Relaxed structures: P4/mmm TiAl(110) on Pnma SrRuO3(010)

2 cells of TiAl(110) on 1 of SrRuO3(010), with [1-11] along [100]; the film is strained by −1.1% and −3.4% in the plane and +2.5% along its normal. The learned potential PET-MAD placed the film on the substrate, for up to three pairs of terminations. DFT then relaxed up to 6 Å on each side of the interface, with the rest of the substrate held and the rest of the film rigid, and the same atoms of each slab alone.

The interface (12 Al, 18 O, 6 Ru, 6 Sr and 12 Ti atoms), relaxed in r2SCAN+rVV10:
54
Lattice="5.5315 0 0 0 5.5681 0 0 0 35.84" pbc="T T F"
Sr 2.642 0.018 7.007
Sr 5.408 2.766 7.007
O 2.786 3.092 7.007
O 0.02 5.261 7.007
O 3.987 1.23 8.744
O 1.221 1.554 8.744
Ru 0 0 8.969
Ru 2.766 2.784 8.969
O 4.31 4.014 9.195
O 1.545 4.338 9.195
O 5.511 0.307 10.931
O 2.745 2.476 10.931
Sr 0.124 2.802 10.931
Sr 2.889 5.55 10.931
O 4.31 4.017 12.644
O 1.546 4.348 12.67
Ru 5.527 0.011 12.887
Ru 2.765 2.785 12.887
O 3.973 1.227 13.089
O 1.21 1.567 13.092
Sr 2.648 0.021 14.846
Sr 5.413 2.802 14.838
O 2.802 3.048 14.807
O 5.517 5.323 14.809
O 1.135 1.622 16.643
O 3.861 1.123 16.822
O 4.459 3.852 16.946
O 1.667 4.476 16.93
Ru 5.524 0.014 16.97
Ru 2.726 2.783 16.969
Al 1.226 1.539 18.625
Ti 3.991 1.248 18.695
Al 4.281 4.038 18.746
Ti 1.517 4.319 18.763
Ti 2.762 0.01 20.816
Ti 0.005 2.77 20.787
Al 2.773 2.783 20.8
Al 5.524 5.565 20.8
Al 1.375 1.401 22.834
Ti 4.144 1.386 22.85
Ti 1.389 4.181 22.846
Al 4.159 4.166 22.825
Al 0.001 0.001 24.864
Ti 0.001 2.783 24.857
Al 2.767 2.785 24.864
Ti 2.767 5.567 24.857
Al 1.383 1.394 26.917
Ti 4.148 1.392 26.878
Ti 1.382 4.177 26.878
Al 4.148 4.178 26.917
Al 2.761 2.783 28.908
Ti 5.525 2.783 28.897
Ti 2.76 5.567 28.897
Al 5.527 5.567 28.908

The strained slab of P4/mmm TiAl(110) alone (12 Al and 12 Ti atoms), relaxed in r2SCAN+rVV10:
24
Lattice="5.5315 0 0 0 5.5681 0 0 0 24" pbc="T T F"
Al 1.384 1.398 6.945
Al 4.149 4.182 6.945
Ti 4.149 1.398 6.956
Ti 1.383 4.182 6.956
Al 0.002 0.007 8.923
Al 2.768 2.791 8.923
Ti 2.768 0.007 8.976
Ti 0.002 2.791 8.976
Al 1.386 1.399 10.985
Ti 4.152 1.399 11
Ti 1.386 4.183 11
Al 4.152 4.184 10.985
Al 0.003 0.009 13.006
Ti 2.769 0.007 12.998
Ti 0.003 2.791 12.998
Al 2.769 2.793 13.006
Ti 4.15 1.4 15.019
Ti 1.385 4.184 15.019
Al 1.385 1.402 15.059
Al 4.151 4.186 15.059
Ti 2.762 0.006 17.039
Al 5.529 0.007 17.049
Al 2.763 2.791 17.049
Ti 5.528 2.791 17.039
